Relaxed surfaces of Co3RuGa4 (Pmmm)

Miller indices refer to the conventional cell with roughly a = 3.0 Å, b = 4.1 Å, c = 8.2 Å. A slab's termination, or an adsorbate's site, needn't be the most stable one. Unless it was free, the lattice is the bulk crystal's, which may come from another functional.

A (001) slab (6 Co, 8 Ga and 2 Ru atoms, net moment 0.3 μB), relaxed in RPBE with the first 8 atoms held:
16
Lattice="3.0076 0 0 0 4.1338 0 0 0 28.8257" pbc="T T F"
Ga 1.504 0 5.799
Co 0 2.067 6.025
Co 0 0 8.006
Ga 1.504 2.067 7.961
Ga 1.504 0 9.99
Co 0 2.067 9.967
Ru 0 0 12.105
Ga 1.504 2.067 12.105
Ga 1.504 0 14.22
Co 0 2.067 14.24
Co 0 0 16.227
Ga 1.504 2.067 16.242
Co 0 2.067 18.209
Ga 1.504 0 18.25
Ru 0 0 20.276
Ga 1.504 2.067 20.553

A (001) slab with O added as an adsorbate (24 Co, 32 Ga, 1 O and 8 Ru atoms, net moment 1.9 μB), relaxed in RPBE with the first 32 atoms held:
65
Lattice="6.0152 4.1338 0 -6.0152 4.1338 0 0 0 28.8257" pbc="T T F"
Ga -1.504 2.067 5.768
Ga 1.504 2.067 5.768
Ga -1.504 6.201 5.768
Ga 1.504 6.201 5.768
Ru 0 0 6.045
Ru -3.008 4.134 6.045
Ru 0 4.134 6.045
Ru 3.008 4.134 6.045
Co -3.008 2.067 8.117
Co 0 2.067 8.117
Co 3.008 2.067 8.117
Ga -4.511 4.134 8.069
Ga -1.504 4.134 8.069
Ga 1.504 4.134 8.069
Ga 4.511 4.134 8.069
Co 0 6.201 8.117
Co 0 0 10.09
Ga -1.504 2.067 10.09
Ga 1.504 2.067 10.09
Co -3.008 4.134 10.09
Co 0 4.134 10.09
Co 3.008 4.134 10.09
Ga -1.504 6.201 10.09
Ga 1.504 6.201 10.09
Co -3.008 2.067 12.082
Co 0 2.067 12.082
Co 3.008 2.067 12.082
Ga -4.511 4.134 12.105
Ga -1.504 4.134 12.105
Ga 1.504 4.134 12.105
Ga 4.511 4.134 12.105
Co 0 6.201 12.082
Ru 0.001 0 14.218
Ga -1.504 2.066 14.22
Ga 1.504 2.068 14.225
Ru -3.009 4.134 14.218
Ru -0.001 4.133 14.219
Ru 3.009 4.133 14.219
Ga -1.504 6.2 14.22
Ga 1.504 6.199 14.216
Co -0.01 2.072 16.349
Ga -4.511 4.136 16.34
Ga -1.52 4.131 16.347
Ga 1.504 4.128 16.343
Ga 4.527 4.131 16.347
Co -2.997 6.206 16.349
Co 0.003 6.194 16.338
Co 3.005 6.194 16.338
Ga -1.553 2.059 18.346
Ga 1.504 2.059 18.337
Co -0.022 4.121 18.335
Co 3.03 4.121 18.335
Ga -1.454 6.193 18.346
Ga 1.504 6.198 18.33
Co -5.979 4.126 18.36
Co -3.044 4.126 18.36
Co -0.113 2.056 20.25
Co -2.894 6.19 20.25
Ga 1.504 3.914 20.448
Co 0.112 6.052 20.369
Co 2.895 6.052 20.369
Ga -1.546 4.091 20.532
Ga 4.553 4.091 20.532
Ga -4.511 4.431 20.669
O 1.504 6.832 21.448
